Relaxed point defects in TbGa3 (P63/mmc)

Each is one defect in a periodic cell, named by the atoms that it adds and removes. Nearby atoms may have rearranged, and its site needn't be the most stable one. Unless it was free, the lattice is the bulk crystal's, which may come from another functional.

One interstitial H atom (Ga12HTb4), relaxed in r2SCAN with the lattice free:
17
Lattice="3.1887 5.4225 0 3.1885 -5.4226 0 0 -0.0001 -8.9135" pbc="T T T"
Tb 3.137 -1.844 -7.797
Ga 1.245 0.718 -7.797
Ga 5.028 0.718 -7.797
H 3.137 0.762 -7.797
Ga 3.137 3.768 -7.797
Ga 1.312 -0.854 -5.559
Ga 4.962 -0.855 -5.559
Tb 3.137 1.698 -5.612
Ga 3.137 -3.882 -5.547
Tb 3.137 -1.836 -3.34
Ga 1.335 0.734 -3.34
Ga 4.939 0.734 -3.34
Ga 3.137 3.766 -3.34
Ga 3.137 -3.882 -1.133
Ga 1.312 -0.854 -1.121
Ga 4.962 -0.855 -1.121
Tb 3.137 1.698 -1.068
